Relaxed point defects in ZnAlGaTeSe3 (P1)

Each is one defect in a periodic cell, named by the atoms that it adds and removes. Nearby atoms may have rearranged, and its site needn't be the most stable one. Unless it was free, the lattice is the bulk crystal's, which may come from another functional.

Zn in place of one Se atom (Al7Ga7Se20Te7Zn8, charge -4), relaxed in r2SCAN+rVV10:
49
Lattice="8.5528 2.7518 -5.5759 2.7101 -8.5919 -5.5629 -5.5796 -0.1944 -11.1059" pbc="T T T"
Ga 2.855 -5.983 -19.383
Se 4.393 -4.644 -18.076
Se 1.355 -7.338 -18.019
Al 5.633 -6.212 -16.691
Al -0.151 -6 -16.693
Zn 2.976 -3.091 -16.749
Se -1.546 -7.306 -15.361
Te 7.175 -4.719 -15.262
Se 4.252 -1.669 -15.315
Te 1.466 -4.589 -15.167
Te 1.648 0.953 -15.185
Ga -0.073 -3.008 -13.752
Ga 5.128 -3.622 -13.731
Ga -0.315 -8.497 -13.251
Se 6.813 -1.927 -12.552
Se -4.183 -1.714 -12.587
Se -1.494 -4.521 -12.523
Se 3.902 0.773 -12.528
Se 1.917 -6.768 -12.363
Se 1.315 -1.555 -12.443
Zn 3.711 -4.908 -12.216
Zn 5.589 -5.848 -11.2
Al 8.278 -3.154 -11.186
Zn 5.596 -0.29 -11.174
Al 2.523 -3.192 -11.08
Al -2.889 -3.124 -11.088
Zn 0.093 -5.781 -11.022
Zn -0.03 -0.158 -10.923
Se 7.052 1.295 -9.822
Se 6.993 -4.455 -9.645
Se 1.397 1.355 -9.556
Te 4.214 -1.806 -9.537
Te -1.519 -1.659 -9.455
Se 1.072 -4.228 -9.353
Te 4.303 -7.423 -9.295
Ga 8.408 -0.104 -8.377
Ga 2.624 -5.724 -8.285
Ga 2.824 -0.088 -8.23
Se 6.99 -1.617 -7.077
Se 1.163 -7.233 -7.015
Se 4.181 -4.318 -7.002
Se 4.41 1.235 -6.959
Se 1.3 -1.437 -6.884
Zn 2.734 -8.562 -5.662
Zn 2.781 -2.897 -5.569
Al 5.655 -0.244 -5.619
Al 0.027 0.038 -5.453
Te 1.372 -4.529 -4.069
Se 4.163 -1.423 -4.143

Zn in place of one Se atom (Al7Ga7Se20Te7Zn8, charge +3, atomic moments summing to 0.6 μB), loosely relaxed in r2SCAN+rVV10:
49
Lattice="8.5528 2.7518 -5.5759 2.7101 -8.5919 -5.5629 -5.5796 -0.1944 -11.1059" pbc="T T T"
Ga 2.791 -6.027 -19.56
Se 1.32 -7.416 -18.187
Se 4.238 -4.706 -17.997
Al 0.263 -5.634 -17.092
Zn 2.881 -3.107 -16.589
Al 5.542 -6.195 -16.536
Te 7.114 -4.738 -15.072
Se 4.178 -1.671 -15.135
Te 1.679 0.88 -15.123
Te 1.486 -4.792 -15.026
Ga 5.593 -3.103 -13.768
Ga -0.057 -3.049 -13.82
Zn -2.378 -6.48 -13.67
Ga -0.538 -8.418 -13.593
Se -4.143 -1.77 -12.647
Se 7.147 -1.631 -12.606
Se 4.091 -4.543 -12.53
Se 1.404 -1.666 -12.482
Se 1.356 -7.318 -12.437
Se -1.452 -4.506 -12.366
Se 4.153 1.082 -12.445
Zn 5.636 -5.901 -11.172
Al 8.385 -3.172 -11.242
Al 2.729 -3.153 -11.113
Zn 0.059 -0.177 -11.054
Zn 5.772 -0.223 -11.131
Al -3.01 -3.138 -11.021
Zn 0.068 -5.918 -10.93
Se 6.97 -4.372 -9.736
Te 4.255 -7.465 -9.598
Se 1.283 -4.312 -9.585
Te 4.322 -1.765 -9.592
Se 7.106 1.178 -9.633
Te -1.706 -1.406 -9.55
Se 1.325 1.259 -9.534
Ga 2.716 -5.812 -8.373
Ga 8.467 -0.302 -8.296
Ga 2.767 -0.189 -8.226
Se 1.227 -7.248 -7.092
Se 4.151 -4.307 -7.075
Se 6.975 -1.707 -6.999
Se 1.249 -1.647 -7.01
Se 4.335 1.21 -6.995
Zn 8.211 2.347 -6.002
Zn 2.815 -2.851 -5.583
Al 5.605 -0.265 -5.604
Al -0.079 -0.271 -5.546
Te 1.538 -4.639 -4.103
Se 4.145 -1.452 -4.1

Zn in place of one Se atom (Al7Ga7Se20Te7Zn8, charge +1, atomic moments summing to 0.5 μB), loosely relaxed in r2SCAN+rVV10:
49
Lattice="8.5528 2.7518 -5.5759 2.7101 -8.5919 -5.5629 -5.5796 -0.1944 -11.1059" pbc="T T T"
Ga 2.715 -6.014 -19.393
Se 1.278 -7.424 -18.055
Se 4.294 -4.634 -18.064
Al 5.549 -6.161 -16.612
Al -0.248 -6.101 -16.632
Zn 2.858 -3.149 -16.624
Se 4.195 -1.68 -15.187
Te 1.454 -4.767 -15.094
Te 7.131 -4.724 -15.116
Te 1.618 0.938 -15.091
Zn -2.171 -6.543 -14.022
Ga -0.011 -3.062 -13.824
Ga 5.598 -3.102 -13.8
Ga -0.542 -8.398 -13.699
Se -4.158 -1.729 -12.602
Se 7.136 -1.665 -12.579
Se 1.376 -7.337 -12.482
Se 4.101 -4.529 -12.537
Se 1.42 -1.644 -12.488
Se 4.168 1.089 -12.478
Se -1.47 -4.515 -12.44
Al 8.375 -3.18 -11.198
Zn 5.617 -5.887 -11.143
Al 2.741 -3.125 -11.124
Zn 5.715 -0.233 -11.135
Zn 0.076 -5.907 -11.01
Al -2.959 -3.126 -11.039
Zn 0.011 -0.203 -11.046
Se 6.965 -4.383 -9.699
Se 7.105 1.194 -9.675
Te 4.24 -7.449 -9.565
Se 1.293 -4.317 -9.618
Te 4.332 -1.787 -9.56
Se 1.357 1.271 -9.584
Te -1.631 -1.512 -9.49
Ga 2.745 -5.743 -8.321
Ga 2.782 -0.164 -8.256
Ga 8.46 -0.24 -8.287
Se 1.235 -7.22 -7.069
Se 4.267 -4.356 -7.046
Se 1.295 -1.616 -7.002
Se 6.98 -1.649 -6.994
Se 4.328 1.239 -6.987
Zn 8.262 2.451 -5.898
Zn 2.887 -2.891 -5.656
Al -0.061 -0.234 -5.561
Al 5.597 -0.234 -5.586
Te 1.518 -4.588 -4.101
Se 4.158 -1.466 -4.106

Zn in place of one Se atom (Al7Ga7Se20Te7Zn8, charge -1, atomic moments summing to 0.5 μB), loosely relaxed in r2SCAN+rVV10:
49
Lattice="8.5528 2.7518 -5.5759 2.7101 -8.5919 -5.5629 -5.5796 -0.1944 -11.1059" pbc="T T T"
Ga 2.696 -6.034 -19.291
Se 4.252 -4.616 -18.072
Se 1.179 -7.442 -18.045
Al -0.188 -6.058 -16.638
Al 5.566 -6.045 -16.65
Zn 2.857 -3.196 -16.594
Zn 2.908 2.457 -16.583
Se -1.602 -7.367 -15.169
Te 7.195 -4.641 -15.17
Se 4.215 -1.685 -15.169
Se 4.132 -7.175 -15.096
Te 1.331 -4.664 -15.094
Te 1.496 0.828 -14.983
Ga 5.621 -3.108 -13.791
Ga -0.118 -2.768 -13.819
Se -1.567 -4.468 -12.582
Se 1.324 -7.339 -12.542
Se 9.723 -4.563 -12.501
Se 4.169 -4.511 -12.481
Se -4.233 -1.684 -12.475
Se 7.127 -1.671 -12.526
Zn 1.406 -1.525 -12.483
Se 4.204 1.112 -12.486
Zn -0.044 -5.751 -11.175
Zn 5.623 -5.89 -11.09
Al -2.925 -3.179 -11.113
Al 8.363 -3.161 -11.1
Al 2.849 -2.959 -11.129
Zn 5.723 -0.23 -11.067
Zn 0.087 -0.026 -11.031
Se 1.35 -4.34 -9.724
Se 7.061 1.294 -9.67
Te 4.187 -7.473 -9.558
Se 6.943 -4.412 -9.621
Te -1.336 -1.765 -9.59
Te 4.432 -1.766 -9.403
Ga 2.597 -5.846 -8.302
Ga 2.81 -0.102 -8.252
Ga 8.408 -0.14 -8.252
Ga -2.884 -0.184 -8.239
Se 1.232 -1.556 -7.082
Se 4.109 -4.465 -7.003
Se 4.339 1.314 -6.985
Se 6.992 -1.584 -6.914
Zn 2.671 -2.978 -5.689
Al -0.087 -0.21 -5.592
Al 5.497 -0.238 -5.575
Se 3.934 -1.467 -4.3
Te 1.39 -4.521 -3.995

Zn in place of one Te atom (Al7Ga7Se21Te6Zn8, charge +2), relaxed in r2SCAN+rVV10:
49
Lattice="8.5528 2.7518 -5.5759 2.7101 -8.5919 -5.5629 -5.5796 -0.1944 -11.1059" pbc="T T T"
Ga 2.649 -5.952 -19.429
Se 1.294 -7.47 -18.064
Se 4.178 -4.613 -18.07
Al -0.455 -6.405 -16.969
Zn 3.146 -2.786 -16.956
Al 5.474 -6.018 -16.627
Se 3.949 -7.208 -15.156
Se 4.165 -1.548 -15.201
Se -1.634 -7.257 -15.145
Se -1.195 -1.917 -15.147
Te 1.526 0.982 -15.066
Te 7.056 -4.719 -15.026
Zn 2.068 -5.285 -13.868
Ga 0.301 -3.457 -13.831
Ga 5.534 -3.013 -13.837
Se 1.228 -7.291 -12.475
Se -1.549 -4.528 -12.518
Se 4.047 -4.449 -12.464
Se 1.454 -1.667 -12.511
Se -4.219 -1.623 -12.505
Se 7.014 -1.632 -12.516
Se 4.13 1.179 -12.482
Zn 5.617 -5.899 -11.079
Al -2.889 -3.087 -11.139
Al 8.329 -3.09 -11.129
Zn 0.04 -0.261 -11.067
Zn 5.659 -0.153 -11.078
Zn -0.194 -5.815 -10.99
Al 2.667 -3.033 -11.014
Se 6.852 -4.314 -9.667
Se 6.982 1.366 -9.662
Se 1.23 -4.353 -9.612
Te 4.185 -7.43 -9.547
Te -1.369 -1.759 -9.478
Te 4.251 -1.668 -9.481
Ga 2.605 -5.797 -8.271
Ga 8.39 -0.052 -8.296
Ga -2.972 -0.162 -8.245
Ga 2.687 -0.061 -8.168
Se 1.157 -7.235 -6.958
Se 4.189 -4.397 -7.005
Se 6.926 -1.56 -7.033
Se 1.295 -1.59 -6.917
Se 4.291 1.252 -6.913
Zn 8.456 2.724 -5.554
Zn 2.829 -2.923 -5.479
Al 5.566 -0.258 -5.509
Al -0.08 -0.203 -5.539
Te 1.355 -4.477 -3.987

Zn in place of one Te atom (Al7Ga7Se21Te6Zn8, charge +4), relaxed in r2SCAN+rVV10:
49
Lattice="8.5528 2.7518 -5.5759 2.7101 -8.5919 -5.5629 -5.5796 -0.1944 -11.1059" pbc="T T T"
Ga 2.685 -5.933 -19.453
Se 1.312 -7.438 -18.084
Se 4.192 -4.589 -18.081
Al -0.507 -6.425 -17.048
Zn 3.129 -2.781 -16.976
Al 5.579 -5.954 -16.722
Se -1.635 -7.212 -15.166
Se 4.103 -1.58 -15.163
Te 7.129 -4.672 -15.104
Te 1.573 1.003 -15.067
Ga 5.616 -2.978 -13.905
Zn 3.025 -6.2 -13.588
Ga -0.464 -2.655 -13.471
Se 1.443 -1.601 -12.57
Se 1.231 -7.306 -12.464
Se -1.639 -4.475 -12.532
Se 4.117 -4.406 -12.471
Se -4.25 -1.608 -12.52
Se 7.053 -1.615 -12.547
Se 4.176 1.194 -12.547
Zn 5.666 -5.914 -11.071
Zn 11.149 -5.817 -11.141
Al -3.027 -3.058 -11.074
Al 8.321 -3.106 -11.149
Zn -0.04 -0.239 -11.071
Zn 5.689 -0.138 -11.129
Zn -0.146 -5.71 -11.028
Al 2.605 -3.075 -11.048
Se 6.86 -4.323 -9.666
Se 1.479 1.195 -9.723
Se 6.963 1.353 -9.659
Te 4.169 -7.407 -9.57
Se 1.191 -4.299 -9.596
Te 4.311 -1.764 -9.598
Te -1.368 -1.786 -9.499
Ga 2.581 -5.792 -8.298
Ga -2.969 -0.151 -8.341
Ga 8.365 -0.071 -8.303
Ga 2.847 -0.22 -8.148
Se 4.173 -4.377 -7.054
Se 1.136 -7.237 -6.997
Se 1.258 -1.601 -6.987
Se 6.886 -1.567 -7.029
Se 4.316 1.298 -6.998
Zn 2.707 -3.032 -5.575
Al 5.611 -0.142 -5.559
Al -0.07 -0.254 -5.513
Se 4.09 -1.466 -4.215
Te 1.331 -4.509 -3.98

Zn in place of one Te atom (Al7Ga7Se21Te6Zn8, charge -2), relaxed in r2SCAN+rVV10:
49
Lattice="8.5528 2.7518 -5.5759 2.7101 -8.5919 -5.5629 -5.5796 -0.1944 -11.1059" pbc="T T T"
Ga 2.71 -6.02 -19.321
Se 1.229 -7.543 -18.159
Se 4.297 -4.581 -18.178
Al 5.484 -6.004 -16.693
Al -0.001 -6.144 -16.533
Zn 2.908 -3.253 -16.417
Zn 1.438 -4.682 -15.329
Se -1.638 -7.392 -15.236
Se 4.034 -7.188 -15.172
Te 7.063 -4.671 -15.086
Se 4.199 -1.516 -15.123
Te 1.499 0.941 -15.117
Ga 0.229 -3.341 -13.8
Ga 5.525 -3.007 -13.807
Se 1.272 -7.261 -12.565
Se 4.035 -4.456 -12.525
Se -4.197 -1.661 -12.511
Se 7.083 -1.662 -12.499
Se 4.17 1.149 -12.475
Se -1.617 -4.489 -12.434
Se 1.457 -1.576 -12.416
Zn -0.125 -5.817 -11.079
Zn 5.558 -5.831 -11.126
Al 2.702 -3.051 -11.069
Al 8.364 -3.132 -11.097
Zn 5.682 -0.192 -11.081
Zn 0.041 -0.13 -11.08
Al -2.922 -3.11 -11.045
Se 6.916 -4.386 -9.654
Se 7.032 1.327 -9.689
Te 4.171 -7.429 -9.58
Se 1.282 -4.372 -9.636
Te -1.345 -1.703 -9.501
Te 4.315 -1.746 -9.47
Ga 2.725 -0.072 -8.26
Ga 2.661 -5.788 -8.223
Ga -2.97 -0.134 -8.233
Ga 8.384 -0.119 -8.236
Se 1.165 -7.255 -6.964
Se 1.301 -1.547 -6.954
Se 4.201 -4.492 -6.921
Se 7.031 -1.589 -6.906
Se 4.269 1.26 -6.943
Al 5.53 -0.285 -5.554
Al -0.13 -0.153 -5.604
Zn 8.485 2.673 -5.569
Zn 2.852 -2.941 -5.549
Se 4.224 -1.588 -4.078
Te 1.38 -4.478 -3.998

Zn in place of one Te atom (Al7Ga7Se21Te6Zn8, charge -4), relaxed in r2SCAN+rVV10:
49
Lattice="8.5528 2.7518 -5.5759 2.7101 -8.5919 -5.5629 -5.5796 -0.1944 -11.1059" pbc="T T T"
Ga 2.767 -6.019 -19.264
Se 1.149 -7.513 -18.224
Se 4.362 -4.6 -18.133
Al -0.052 -6.087 -16.556
Zn 2.888 2.446 -16.615
Al 5.268 -6.127 -16.47
Zn 2.854 -3.249 -16.465
Zn 1.61 -4.885 -15.364
Se -1.637 -7.41 -15.216
Se 3.348 -6.75 -15.18
Se -1.234 -1.906 -15.183
Se 4.195 -1.563 -15.111
Te 6.985 -4.738 -15.015
Te 1.586 0.9 -14.981
Ga 0.415 -3.472 -13.813
Ga 5.508 -3.038 -13.746
Se 1.169 -7.337 -12.491
Se 9.702 -4.55 -12.51
Se -4.192 -1.665 -12.479
Se 7.101 -1.676 -12.499
Se -1.617 -4.514 -12.44
Se 4.056 -4.481 -12.437
Se 1.421 -1.575 -12.266
Se 4.094 1.122 -12.318
Zn 5.654 -5.857 -11.066
Al 8.38 -3.136 -11.077
Zn -0.227 -5.894 -11.034
Al -2.923 -3.153 -11.037
Al 2.735 -3.05 -10.966
Zn 5.635 -0.311 -11.013
Zn -0.078 -0.024 -11.031
Se 7.06 1.288 -9.732
Te 4.133 -7.452 -9.608
Se 1.234 -4.438 -9.638
Se 6.987 -4.375 -9.577
Te -1.402 -1.714 -9.474
Te 4.437 -1.945 -9.393
Ga 2.984 0.373 -8.731
Ga 8.409 -0.108 -8.255
Ga 2.613 -5.84 -8.234
Ga -3.066 -0.205 -8.154
Se 1.464 -1.341 -7.09
Se 4.127 -4.523 -6.937
Se 7.069 -1.551 -6.897
Se 4.457 1.316 -6.778
Zn 2.825 -2.806 -5.663
Al -0.08 -0.228 -5.685
Al 5.598 -0.268 -5.464
Te 1.419 -4.427 -4.051

Zn in place of one Te atom (Al7Ga7Se21Te6Zn8, charge +1, atomic moments summing to 0.5 μB), loosely relaxed in r2SCAN+rVV10:
49
Lattice="8.5528 2.7518 -5.5759 2.7101 -8.5919 -5.5629 -5.5796 -0.1944 -11.1059" pbc="T T T"
Ga 2.593 -6.028 -19.412
Se 1.201 -7.489 -18.069
Se 4.143 -4.656 -18.075
Zn 3.142 -2.809 -16.974
Al 5.475 -6.053 -16.639
Al 0.036 -6.1 -16.476
Se 4.144 -1.581 -15.199
Se -1.596 -7.281 -15.138
Te 7.047 -4.707 -15.055
Te 1.529 0.995 -15.092
Zn 1.615 -5.361 -14.413
Ga 0.178 -3.29 -13.764
Ga 5.479 -3.075 -13.814
Se 3.903 -4.528 -12.612
Se 1.239 -7.255 -12.502
Se 6.996 -1.68 -12.534
Se -4.225 -1.623 -12.501
Se 1.472 -1.633 -12.474
Se 4.133 1.146 -12.485
Se -1.549 -4.511 -12.444
Zn 5.535 -5.879 -11.181
Zn 11.217 -5.813 -11.103
Al -2.918 -3.072 -11.095
Al 2.682 -3.099 -11.051
Al 8.33 -3.117 -11.133
Zn -0.002 -0.226 -11.106
Zn 5.664 -0.186 -11.085
Zn -0.113 -5.794 -10.948
Se 6.842 -4.367 -9.714
Se 6.993 1.36 -9.692
Se 1.276 1.32 -9.621
Te 4.227 -7.422 -9.548
Se 1.324 -4.372 -9.536
Te -1.371 -1.749 -9.467
Te 4.285 -1.747 -9.503
Ga 8.389 -0.049 -8.295
Ga -2.984 -0.148 -8.208
Ga 2.707 -0.125 -8.219
Ga 2.766 -5.774 -8.144
Se 1.203 -7.212 -6.961
Se 6.912 -1.555 -7.03
Se 4.272 1.237 -6.96
Se 1.3 -1.588 -6.904
Se 4.328 -4.406 -6.831
Al -0.072 -0.156 -5.551
Zn 2.86 -2.94 -5.49
Al 5.55 -0.228 -5.519
Te 1.344 -4.481 -3.99
Se 4.297 -1.61 -4.02

Zn in place of one Te atom (Al7Ga7Se21Te6Zn8, charge +3, atomic moments summing to 0.6 μB), relaxed in r2SCAN+rVV10:
49
Lattice="8.5528 2.7518 -5.5759 2.7101 -8.5919 -5.5629 -5.5796 -0.1944 -11.1059" pbc="T T T"
Ga 2.698 -5.94 -19.447
Se 1.353 -7.437 -18.052
Se 4.211 -4.579 -18.098
Al -0.494 -6.434 -17.053
Zn 3.147 -2.778 -16.97
Al 5.579 -5.942 -16.712
Se -1.632 -7.24 -15.184
Te 7.132 -4.674 -15.088
Se 4.095 -1.578 -15.149
Te 1.558 0.985 -15.087
Ga 5.59 -2.995 -13.898
Zn 3.019 -6.187 -13.55
Ga -0.828 -2.284 -13.141
Se -1.674 -4.556 -12.56
Se 1.506 -1.597 -12.579
Se 1.229 -7.318 -12.453
Se -4.243 -1.648 -12.515
Se 7.042 -1.635 -12.545
Se 4.174 1.203 -12.54
Se 4.131 -4.413 -12.432
Zn 11.153 -5.848 -11.154
Al 8.336 -3.113 -11.16
Zn 5.692 -5.929 -11.059
Al -2.983 -3.134 -11.104
Al 2.601 -3.028 -11.055
Zn 0.036 -0.302 -11.086
Zn 5.671 -0.157 -11.126
Zn -0.19 -5.694 -11.044
Se 6.88 -4.323 -9.667
Se 1.464 1.225 -9.708
Se 6.979 1.339 -9.679
Te 4.183 -7.427 -9.563
Se 1.198 -4.305 -9.62
Te 4.324 -1.767 -9.56
Te -1.364 -1.805 -9.5
Ga 2.585 -5.794 -8.327
Ga -2.954 -0.168 -8.349
Ga 8.378 -0.086 -8.314
Ga 2.849 -0.193 -8.156
Se 4.177 -4.4 -7.07
Se 1.15 -7.243 -7.01
Se 1.247 -1.593 -7.029
Se 6.909 -1.575 -7.038
Se 4.335 1.322 -7.026
Zn 2.731 -2.996 -5.604
Al 5.587 -0.165 -5.581
Al -0.056 -0.259 -5.529
Se 4.094 -1.472 -4.305
Te 1.348 -4.497 -4.021

Zn in place of one Te atom (Al7Ga7Se21Te6Zn8, charge -1, atomic moments summing to 0.5 μB), loosely relaxed in r2SCAN+rVV10:
49
Lattice="8.5528 2.7518 -5.5759 2.7101 -8.5919 -5.5629 -5.5796 -0.1944 -11.1059" pbc="T T T"
Ga 2.7 -6.051 -19.354
Se 1.235 -7.578 -18.17
Se 4.239 -4.612 -18.119
Al 5.494 -6.04 -16.663
Al 0.028 -6.127 -16.65
Zn 2.87 -3.194 -16.604
Zn 1.335 -4.62 -15.284
Se -1.564 -7.331 -15.236
Se 4.036 -7.215 -15.152
Se 4.167 -1.625 -15.18
Te 7.082 -4.687 -15.091
Te 1.54 0.954 -15.122
Ga 5.531 -3.053 -13.798
Ga 0.23 -3.19 -13.744
Se 1.296 -7.266 -12.545
Se -1.555 -4.462 -12.468
Se 4.015 -4.479 -12.534
Se -4.207 -1.667 -12.498
Se 7.067 -1.675 -12.507
Se 4.172 1.159 -12.49
Se 1.494 -1.539 -12.382
Zn -0.11 -5.819 -11.076
Zn 5.55 -5.844 -11.128
Al -2.932 -3.136 -11.067
Al 2.714 -3.069 -11.053
Al 8.361 -3.134 -11.099
Zn 5.68 -0.19 -11.088
Zn 0.024 -0.146 -11.043
Se 6.915 -4.398 -9.653
Se 7.029 1.309 -9.671
Te 4.173 -7.431 -9.561
Se 1.275 -4.37 -9.625
Te -1.375 -1.736 -9.494
Te 4.318 -1.741 -9.477
Ga 2.653 -5.791 -8.225
Ga -2.944 -0.12 -8.219
Ga 2.724 -0.097 -8.235
Ga 8.4 -0.124 -8.243
Se 1.165 -7.256 -6.964
Se 4.203 -4.467 -6.941
Se 1.306 -1.575 -6.928
Se 6.965 -1.594 -6.945
Se 4.27 1.265 -6.946
Al -0.117 -0.17 -5.581
Zn 8.511 2.73 -5.558
Zn 2.861 -2.944 -5.516
Al 5.529 -0.25 -5.539
Se 4.215 -1.544 -4.054
Te 1.387 -4.501 -3.977

Zn in place of one Ga atom (Al7Ga6Se21Te7Zn8, charge -1), relaxed in r2SCAN+rVV10:
49
Lattice="8.5528 2.7518 -5.5759 2.7101 -8.5919 -5.5629 -5.5796 -0.1944 -11.1059" pbc="T T T"
Ga 2.724 -6.012 -19.338
Se 1.254 -7.463 -18.066
Se 4.25 -4.591 -18.086
Al 5.512 -6.053 -16.656
Al -0.089 -6.047 -16.642
Zn 2.827 -3.16 -16.631
Zn 2.955 2.542 -16.639
Se -1.549 -7.312 -15.194
Se 4.164 -1.652 -15.182
Te 1.444 -4.697 -15.087
Te 7.099 -4.696 -15.089
Te 1.546 0.961 -15.103
Ga 5.539 -3.076 -13.794
Zn -0.096 -3.047 -13.765
Se 1.322 -7.32 -12.492
Se -1.584 -4.529 -12.492
Se 4.08 -4.509 -12.484
Se -4.21 -1.682 -12.485
Se 7.075 -1.67 -12.522
Se 1.463 -1.646 -12.49
Se 4.185 1.159 -12.506
Zn 5.586 -5.874 -11.088
Zn -0.106 -5.83 -11.086
Al -2.934 -3.185 -11.087
Al 2.695 -3.093 -11.093
Al 8.36 -3.129 -11.107
Zn 0.071 -0.22 -11.091
Zn 5.683 -0.196 -11.096
Se 7.029 1.289 -9.651
Se 1.272 -4.379 -9.63
Se 6.932 -4.388 -9.642
Se 1.37 1.293 -9.62
Te 4.184 -7.446 -9.524
Te -1.374 -1.771 -9.528
Te 4.308 -1.766 -9.515
Ga 2.646 -5.797 -8.236
Ga -2.896 -0.137 -8.217
Ga 2.755 -0.125 -8.235
Ga 8.399 -0.131 -8.235
Se 4.174 -4.414 -6.956
Se 1.278 -1.583 -6.961
Se 6.937 -1.579 -6.959
Se 4.282 1.279 -6.966
Se 1.185 -7.261 -6.947
Zn 2.808 -2.904 -5.527
Al -0.099 -0.205 -5.546
Al 5.521 -0.222 -5.544
Se 4.107 -1.44 -4.105
Te 1.384 -4.5 -3.985

Ga in place of one Se atom (Al7Ga8Se20Te7Zn7, charge +1), relaxed in r2SCAN+rVV10:
49
Lattice="8.5528 2.7518 -5.5759 2.7101 -8.5919 -5.5629 -5.5796 -0.1944 -11.1059" pbc="T T T"
Ga 2.775 -5.995 -19.327
Se 4.293 -4.597 -18.073
Se 1.281 -7.406 -18.01
Zn 2.945 -3.008 -16.752
Al 5.587 -6.078 -16.68
Al -0.081 -6.07 -16.577
Zn 2.995 2.553 -16.625
Se 4.248 -1.597 -15.272
Te 7.204 -4.745 -15.172
Se -1.533 -7.283 -15.137
Te 1.592 0.949 -15.088
Te 1.533 -4.489 -15.044
Ga 5.444 -3.315 -13.963
Ga -0.107 -2.895 -13.728
Ga 3.43 -4.336 -12.937
Se 6.912 -1.86 -12.56
Se 4.204 1.122 -12.552
Se 1.386 -7.257 -12.517
Se -1.496 -4.455 -12.516
Se -4.193 -1.626 -12.539
Se 1.422 -1.553 -12.426
Zn 5.655 -0.297 -11.152
Zn -0.03 -5.811 -11.055
Al -2.894 -3.071 -11.122
Al 8.341 -3.147 -11.149
Zn 0.031 -0.108 -10.969
Al 2.384 -3.209 -10.949
Zn 5.993 -6.24 -10.825
Se 7.009 1.227 -9.72
Te 4.105 -7.369 -9.559
Se 6.928 -4.394 -9.621
Te 4.226 -1.868 -9.597
Se 1.425 1.373 -9.556
Te -1.34 -1.743 -9.48
Se 1.066 -4.372 -9.364
Ga 2.771 -0.181 -8.256
Ga 8.431 -0.112 -8.289
Ga -2.877 -0.119 -8.18
Ga 2.645 -5.74 -8.137
Se 6.946 -1.599 -7.058
Se 4.385 1.226 -7.044
Se 1.22 -7.283 -6.93
Se 4.251 -4.374 -6.888
Se 1.307 -1.566 -6.922
Al -0.126 -0.211 -5.561
Al 5.639 -0.233 -5.582
Zn 2.803 -2.919 -5.502
Se 4.119 -1.37 -4.107
Te 1.385 -4.524 -4.008

Ga in place of one Se atom (Al7Ga8Se20Te7Zn7, charge +3), loosely relaxed in r2SCAN+rVV10:
49
Lattice="8.5528 2.7518 -5.5759 2.7101 -8.5919 -5.5629 -5.5796 -0.1944 -11.1059" pbc="T T T"
Ga 2.787 -6.006 -19.545
Se 1.339 -7.404 -18.164
Se 4.244 -4.647 -17.995
Al 0.26 -5.637 -17.072
Zn 2.871 -3.066 -16.567
Al 5.538 -6.16 -16.539
Te 7.118 -4.725 -15.072
Se 4.177 -1.647 -15.112
Te 1.665 0.898 -15.113
Te 1.491 -4.772 -15.018
Ga -2.305 -6.526 -13.784
Ga 5.6 -3.091 -13.757
Ga -0.051 -3.028 -13.818
Ga -0.459 -8.465 -13.597
Se -4.175 -1.749 -12.634
Se 7.144 -1.632 -12.58
Se 4.089 -4.522 -12.521
Se 1.404 -1.658 -12.476
Se 4.129 1.129 -12.479
Se 1.354 -7.302 -12.446
Se -1.484 -4.496 -12.377
Al 8.356 -3.175 -11.216
Zn 5.605 -5.891 -11.146
Al 2.736 -3.13 -11.097
Zn 5.714 -0.22 -11.14
Al -3.034 -3.105 -11.012
Zn 0.048 -0.171 -11.044
Zn 0.055 -5.903 -10.932
Se 6.949 -4.363 -9.705
Se 7.083 1.183 -9.653
Te 4.236 -7.463 -9.576
Se 1.275 -4.3 -9.585
Te 4.324 -1.76 -9.572
Te -1.654 -1.455 -9.531
Se 1.331 1.271 -9.544
Ga 2.702 -5.805 -8.366
Ga 8.423 -0.27 -8.271
Ga 2.773 -0.177 -8.226
Se 1.201 -7.227 -7.077
Se 4.137 -4.324 -7.041
Se 6.952 -1.688 -6.972
Se 1.263 -1.633 -6.993
Se 4.317 1.237 -6.974
Zn 8.174 2.365 -6.001
Zn 2.819 -2.84 -5.572
Al 5.576 -0.243 -5.584
Al -0.079 -0.256 -5.542
Te 1.51 -4.617 -4.07
Se 4.129 -1.44 -4.075

Ga in place of one Se atom (Al7Ga8Se20Te7Zn7, charge +5), loosely relaxed in r2SCAN+rVV10:
49
Lattice="8.5528 2.7518 -5.5759 2.7101 -8.5919 -5.5629 -5.5796 -0.1944 -11.1059" pbc="T T T"
Zn 5.663 -6.034 -22.213
Ga 2.789 -5.929 -19.339
Se 1.284 -7.379 -18.078
Se 4.33 -4.511 -18.094
Zn 3.089 -2.934 -16.772
Al -0.207 -6.109 -16.726
Al 5.596 -5.903 -16.687
Se -1.604 -7.235 -15.162
Te 1.359 -4.416 -15.246
Se 4.206 -1.516 -15.133
Te 7.194 -4.727 -14.995
Te 1.63 1.003 -15.029
Ga 2.48 -6.354 -14.108
Ga 6.014 -2.654 -14.138
Ga -0.21 -2.929 -13.617
Se -1.601 -4.507 -12.491
Se -4.179 -1.574 -12.533
Se 1.475 -1.569 -12.519
Se 4.153 1.161 -12.468
Se 1.239 -7.413 -12.4
Se 7.145 -1.568 -12.401
Al 8.442 -3.124 -11.072
Al -2.956 -3.024 -11.118
Zn -0.083 -0.209 -11.147
Zn 5.686 -0.1 -11.055
Zn -0.137 -5.749 -11.033
Zn 6.046 -6.172 -10.745
Al 2.261 -2.706 -10.626
Se 6.949 -4.302 -9.586
Se 1.557 1.146 -9.632
Se 7.011 1.351 -9.602
Te 4.191 -7.388 -9.527
Se 1.199 -4.432 -9.515
Te -1.336 -1.755 -9.487
Te 4.358 -1.781 -9.502
Ga -3.047 -0.217 -8.341
Ga 8.44 -0.074 -8.24
Ga 2.685 -5.791 -8.132
Ga 2.934 -0.243 -7.95
Se 4.225 -4.337 -6.979
Se 6.991 -1.574 -6.98
Se 4.461 1.291 -6.952
Se 1.194 -7.262 -6.945
Se 1.312 -1.639 -6.922
Zn 2.833 -2.974 -5.466
Al 5.703 -0.209 -5.489
Al 0.013 -0.3 -5.443
Se 4.149 -1.407 -4.083
Te 1.423 -4.488 -3.922
